Relaxed structures: F-43m LiZnN(100) on P63mc CdS(11-20)

4 cells of LiZnN(100) on 1 of CdS(11-20), with [01-1] along [0001]; the film is strained by +4.6% and −1.6% in the plane and −0.3% along its normal. The learned potential PET-MAD placed the film on the substrate, for up to three pairs of terminations. DFT then relaxed up to 6 Å on each side of the interface, with the rest of the substrate held and the rest of the film rigid, and the same atoms of each slab alone.

The interface (18 Cd, 36 Li, 36 N, 18 S and 36 Zn atoms), relaxed in r2SCAN+rVV10:
144
Lattice="6.7608 0 0 0 7.1867 0 0 0 53.76" pbc="T T F"
S 0.743 2.268 6.987
S 4.123 4.918 6.991
Cd 3.047 2.802 7.606
Cd 6.428 4.382 7.605
Cd 6.753 1.165 9.109
Cd 3.371 6.02 9.112
S 4.187 1.238 9.209
S 0.806 5.948 9.208
S 0.809 2.373 11.23
S 4.19 4.813 11.232
Cd 3.357 2.417 11.302
Cd 6.738 4.767 11.302
Cd 0.003 1.198 13.327
S 4.223 1.198 13.327
S 0.842 5.989 13.327
Cd 3.383 5.989 13.327
S 0.842 2.396 15.402
Cd 3.383 2.396 15.402
Cd 0.003 4.791 15.402
S 4.223 4.791 15.402
Cd 0.003 1.198 17.477
S 4.223 1.198 17.477
S 0.842 5.989 17.477
Cd 3.383 5.989 17.477
Cd 6.748 4.654 19.411
S 4.219 4.783 19.544
S 0.818 2.28 19.59
Cd 3.382 2.356 19.613
Cd 6.493 0.855 21.436
S 0.917 5.823 21.493
Cd 3.443 6.202 21.509
S 4.094 1.394 21.806
Cd 6.563 4.139 22.928
S 0.659 1.955 23.564
S 4.436 5.185 23.662
Cd 2.499 1.51 25.251
Li 4.222 3.579 25.285
Li 2.529 5.378 25.367
Zn 6.179 1.794 25.502
Zn 5.775 5.614 25.53
N 2.683 3.495 26.438
N 5.925 3.648 26.38
N 5.997 0.089 26.483
N 2.614 6.987 26.541
Zn 0.952 3.427 27.413
Zn 4.29 7.029 27.565
Zn 0.936 7.067 27.586
Zn 4.269 3.49 27.712
Li 2.594 5.268 27.672
Li 2.649 1.663 27.763
Li 5.959 1.622 27.86
Li 6.037 5.164 27.852
N 0.917 1.795 28.853
N 4.312 1.785 28.914
N 4.322 5.348 28.876
N 0.925 5.378 28.867
Li 0.933 0.035 30.047
Li 0.925 3.625 29.98
Li 4.304 0.04 30.051
Zn 2.607 1.835 30.118
Zn 6.009 1.834 30.148
Li 4.314 3.626 30.111
Zn 2.613 5.413 30.09
Zn 6.008 5.428 30.145
N 2.619 0.019 31.292
N 5.999 0.019 31.292
N 2.619 3.612 31.292
N 5.999 3.612 31.292
Zn 0.929 0.019 32.509
Zn 4.309 0.019 32.509
Li 2.619 1.815 32.51
Li 6 1.815 32.51
Zn 0.929 3.612 32.509
Zn 4.309 3.612 32.509
Li 2.619 5.409 32.51
Li 6 5.409 32.51
N 0.929 1.816 33.716
N 4.309 1.816 33.716
N 0.929 5.409 33.716
N 4.309 5.409 33.716
Li 0.929 0.019 34.933
Li 4.309 0.019 34.933
Zn 2.619 1.815 34.932
Zn 5.999 1.815 34.932
Li 0.929 3.612 34.933
Li 4.309 3.612 34.933
Zn 2.619 5.409 34.932
Zn 5.999 5.409 34.932
N 2.619 0.019 36.139
N 5.999 0.019 36.139
N 2.619 3.612 36.139
N 5.999 3.612 36.139
Zn 0.929 0.019 37.356
Zn 4.309 0.019 37.356
Li 2.619 1.815 37.357
Li 6 1.815 37.357
Zn 0.929 3.612 37.356
Zn 4.309 3.612 37.356
Li 2.619 5.409 37.357
Li 6 5.409 37.357
N 0.929 1.816 38.562
N 4.309 1.816 38.562
N 0.929 5.409 38.562
N 4.309 5.409 38.562
Li 0.929 0.019 39.78
Li 4.309 0.019 39.78
Zn 2.619 1.815 39.779
Zn 5.999 1.815 39.779
Li 0.929 3.612 39.78
Li 4.309 3.612 39.78
Zn 2.619 5.409 39.779
Zn 5.999 5.409 39.779
N 2.619 0.019 40.986
N 5.999 0.019 40.986
N 2.619 3.612 40.986
N 5.999 3.612 40.986
Zn 0.925 0.016 42.094
Zn 0.925 3.609 42.094
Li 5.988 1.813 42.204
Li 5.988 5.406 42.204
Zn 4.316 0.018 42.284
Li 2.64 1.813 42.267
Zn 4.316 3.611 42.284
Li 2.64 5.406 42.267
N 0.936 1.819 43.352
N 0.936 5.413 43.352
N 4.335 1.817 43.464
N 4.335 5.411 43.464
Li 1.072 0.022 44.303
Li 1.072 3.616 44.303
Zn 6.079 1.818 44.603
Zn 6.079 5.411 44.603
Zn 2.646 1.82 44.788
Zn 2.646 5.413 44.788
Li 4.313 0.023 44.862
Li 4.313 3.617 44.862
N 2.586 0.02 45.736
N 2.586 3.613 45.736
N 5.94 0.029 45.933
N 5.94 3.622 45.933
Zn 0.932 0.023 46.536
Zn 0.932 3.616 46.536
Li 5.066 1.828 46.792
Li 5.066 5.421 46.792

The strained slab of F-43m LiZnN(100) alone (36 Li, 36 N and 36 Zn atoms), relaxed in r2SCAN+rVV10:
108
Lattice="6.7608 0 0 0 7.1867 0 0 0 34.56" pbc="T T F"
Zn 6.122 0.619 6.609
Zn 6.123 4.212 6.608
Li 3.893 2.691 6.727
Li 3.89 6.284 6.722
N 5.961 2.417 6.887
N 5.959 6.011 6.887
Li 1.474 2.212 7.031
Li 1.473 5.805 7.035
N 2.478 0.381 7.411
N 2.478 3.975 7.41
Zn 3.637 1.033 8.712
Zn 3.635 4.631 8.71
Li 5.899 2.284 8.903
Li 5.901 5.876 8.903
Zn 1.295 0.225 9.014
Zn 1.297 3.815 9.014
N 0.882 2.011 10.016
N 0.882 5.604 10.016
N 4.368 1.913 10.149
N 4.368 5.508 10.149
Li 4.34 0.092 11.124
Li 4.34 3.685 11.122
Zn 2.626 1.929 11.208
Zn 2.627 5.522 11.208
Li 0.9 0.076 11.341
Zn 6.009 1.872 11.299
Li 0.9 3.674 11.339
Zn 6.008 5.465 11.298
N 2.611 0.101 12.45
N 5.991 0.101 12.45
N 2.611 3.695 12.45
N 5.991 3.695 12.45
Zn 0.921 0.101 13.667
Zn 4.301 0.101 13.667
Li 2.611 1.897 13.668
Li 5.991 1.897 13.668
Zn 0.921 3.694 13.667
Zn 4.301 3.694 13.667
Li 2.611 5.491 13.668
Li 5.991 5.491 13.668
N 0.92 1.898 14.874
N 4.301 1.898 14.874
N 0.92 5.491 14.874
N 4.301 5.491 14.874
Li 0.921 0.101 16.091
Li 4.301 0.101 16.091
Zn 2.611 1.897 16.09
Zn 5.991 1.897 16.09
Li 0.921 3.694 16.091
Li 4.301 3.694 16.091
Zn 2.611 5.491 16.09
Zn 5.991 5.491 16.09
N 2.611 0.101 17.297
N 5.991 0.101 17.297
N 2.611 3.695 17.297
N 5.991 3.695 17.297
Zn 0.921 0.101 18.514
Zn 4.301 0.101 18.514
Li 2.611 1.897 18.515
Li 5.991 1.897 18.515
Zn 0.921 3.694 18.514
Zn 4.301 3.694 18.514
Li 2.611 5.491 18.515
Li 5.991 5.491 18.515
N 0.92 1.898 19.72
N 4.301 1.898 19.72
N 0.92 5.491 19.72
N 4.301 5.491 19.72
Li 0.921 0.101 20.938
Li 4.301 0.101 20.938
Zn 2.611 1.897 20.937
Zn 5.991 1.897 20.937
Li 0.921 3.694 20.938
Li 4.301 3.694 20.938
Zn 2.611 5.491 20.937
Zn 5.991 5.491 20.937
N 2.611 0.101 22.144
N 5.991 0.101 22.144
N 2.611 3.695 22.144
N 5.991 3.695 22.144
Zn 0.917 0.098 23.252
Zn 0.917 3.691 23.252
Zn 4.308 0.1 23.442
Li 2.631 1.895 23.425
Li 5.98 1.895 23.362
Zn 4.308 3.693 23.442
Li 2.631 5.488 23.425
Li 5.98 5.488 23.362
N 0.927 1.901 24.51
N 0.927 5.495 24.51
N 4.327 1.899 24.621
N 4.327 5.493 24.621
Li 1.064 0.104 25.461
Li 1.064 3.698 25.461
Zn 6.07 1.9 25.761
Zn 6.07 5.493 25.761
Zn 2.638 1.902 25.946
Zn 2.638 5.495 25.946
Li 4.304 0.105 26.02
Li 4.304 3.699 26.02
N 2.578 0.102 26.894
N 2.578 3.695 26.894
N 5.932 0.111 27.091
N 5.932 3.704 27.091
Zn 0.924 0.105 27.694
Zn 0.924 3.698 27.694
Li 5.057 1.91 27.95
Li 5.057 5.503 27.95
